Relaxed crystal structures

SiC (Fm-3m), relaxed in PBE:
{"group": "Fm-3m", "cell": {"a": 4.056}, "sites": [["Si", "4a", 0, 0, 0], ["C", "4b", 0.5, 0.5, 0.5]]}

ZrSi3C4 (P3m1), relaxed in PBE:
{"group": "P3m1", "cell": {"a": 3.169, "c": 10.518}, "sites": [["Zr", "1a", 0, 0, 0], ["C", "1b", "1/3", "2/3", 0.101], ["Si", "1b", "1/3", "2/3", 0.277], ["C", "1c", "2/3", "1/3", 0.3375], ["Si", "1c", "2/3", "1/3", 0.5169], ["C", "1b", "1/3", "2/3", 0.5773], ["Si", "1b", "1/3", "2/3", 0.757], ["C", "1c", "2/3", "1/3", 0.8217]]}

ZrSi3C4 (P3m1), relaxed in PBE:
{"group": "P3m1", "cell": {"a": 3.206, "c": 10.708}, "sites": [["Zr", "1b", "1/3", "2/3", 0], ["C", "1b", "1/3", "2/3", 0.2115], ["Si", "1c", "2/3", "1/3", 0.265], ["C", "1c", "2/3", "1/3", 0.4457], ["Si", "1b", "1/3", "2/3", 0.5001], ["C", "1b", "1/3", "2/3", 0.6802], ["Si", "1c", "2/3", "1/3", 0.7354], ["C", "1c", "2/3", "1/3", 0.9097]]}

HfSi3C4 (P3m1), relaxed in PBE:
{"group": "P3m1", "cell": {"a": 3.161, "c": 10.481}, "sites": [["Hf", "1a", 0, 0, 0], ["C", "1b", "1/3", "2/3", 0.0995], ["Si", "1b", "1/3", "2/3", 0.2757], ["C", "1c", "2/3", "1/3", 0.3369], ["Si", "1c", "2/3", "1/3", 0.5165], ["C", "1b", "1/3", "2/3", 0.5777], ["Si", "1b", "1/3", "2/3", 0.7576], ["C", "1c", "2/3", "1/3", 0.8235]]}

Y3Si2C2 (Cmmm), relaxed in PBE:
{"group": "Cmmm", "cell": {"a": 3.758, "b": 15.581, "c": 4.484}, "sites": [["Y", "2c", 0.5, 0, 0.5], ["Y", "4i", 0, 0.1545, 0], ["Si", "4j", 0, 0.3007, 0.5], ["C", "4k", 0, 0, 0.1463]]}

Y3Si2C2 (Imma), no spin, relaxed in PBE:
{"group": "Imma", "cell": {"a": 15.691, "b": 8.488, "c": 3.875}, "sites": [["Y", "4e", 0, 0.25, 0.5529], ["Y", "8f", 0.1547, 0, 0], ["Si", "8i", 0.3008, 0.25, -0.0067], ["C", "8h", 0, 0.0543, 0.121]]}

Ta2Si4C7 (P-3m1), relaxed in PBE:
{"group": "P-3m1", "cell": {"a": 3.128, "c": 16.75}, "sites": [["C", "1a", 0, 0, 0], ["Ta", "2d", "1/3", "2/3", 0.08], ["C", "2d", "2/3", "1/3", 0.1498], ["Si", "2d", "2/3", "1/3", 0.2603], ["C", "2d", "1/3", "2/3", 0.2993], ["Si", "2d", "1/3", "2/3", 0.4115], ["C", "2c", 0, 0, 0.4525]]}

SiC (P-3m1), no spin, relaxed in PBE:
{"group": "P-3m1", "cell": {"a": 3.097, "c": 10.414}, "sites": [["Si", "2c", 0, 0, 0.1147], ["C", "2d", "1/3", "2/3", 0.1763], ["Si", "2d", "1/3", "2/3", 0.3589], ["C", "2c", 0, 0, 0.4223]]}

Al4Si4C7 (P-3m1), relaxed in PBE:
{"group": "P-3m1", "cell": {"a": 3.207, "c": 18.608}, "sites": [["C", "1a", 0, 0, 0], ["Al", "2d", "1/3", "2/3", 0.0544], ["C", "2d", "1/3", "2/3", 0.16], ["Si", "2c", 0, 0, 0.1923], ["C", "2c", 0, 0, 0.2948], ["Si", "2d", "1/3", "2/3", 0.3282], ["C", "2d", "1/3", "2/3", 0.4293], ["Al", "2d", "2/3", "1/3", 0.4505]]}

HfSi2C3 (R3m), relaxed in PBE:
{"group": "R3m", "cell": {"a": 3.196, "c": 23.731}, "sites": [["Hf", "3a", 0, 0, 0], ["C", "3a", 0, 0, 0.3762], ["Si", "3a", 0, 0, 0.4533], ["C", "3a", 0, 0, 0.1471], ["Si", "3a", 0, 0, 0.2265], ["C", "3a", 0, 0, 0.5892]]}

TiSi2C3 (R3m), relaxed in PBE:
{"group": "R3m", "cell": {"a": 3.158, "c": 23.72}, "sites": [["Ti", "3a", 0, 0, 0], ["C", "3a", 0, 0, 0.0879], ["Si", "3a", 0, 0, 0.4458], ["C", "3a", 0, 0, 0.527], ["Si", "3a", 0, 0, 0.2192], ["C", "3a", 0, 0, 0.2992]]}

ZrSi4C5 (R3m), relaxed in PBE:
{"group": "R3m", "cell": {"a": 3.154, "c": 39.17}, "sites": [["Zr", "3a", 0, 0, 0], ["C", "3a", 0, 0, 0.3606], ["Si", "3a", 0, 0, 0.4079], ["C", "3a", 0, 0, 0.7574], ["Si", "3a", 0, 0, 0.8057], ["C", "3a", 0, 0, 0.4887], ["Si", "3a", 0, 0, 0.5369], ["C", "3a", 0, 0, 0.2195], ["Si", "3a", 0, 0, 0.2679], ["C", "3a", 0, 0, 0.6185]]}

HfSi3C4 (R3m), relaxed in PBE:
{"group": "R3m", "cell": {"a": 3.144, "c": 31.687}, "sites": [["Hf", "3a", 0, 0, 0], ["C", "3a", 0, 0, 0.7006], ["Si", "3a", 0, 0, 0.7592], ["C", "3a", 0, 0, 0.4461], ["Si", "3a", 0, 0, 0.5055], ["C", "3a", 0, 0, 0.1921], ["Si", "3a", 0, 0, 0.2518], ["C", "3a", 0, 0, 0.6065]]}
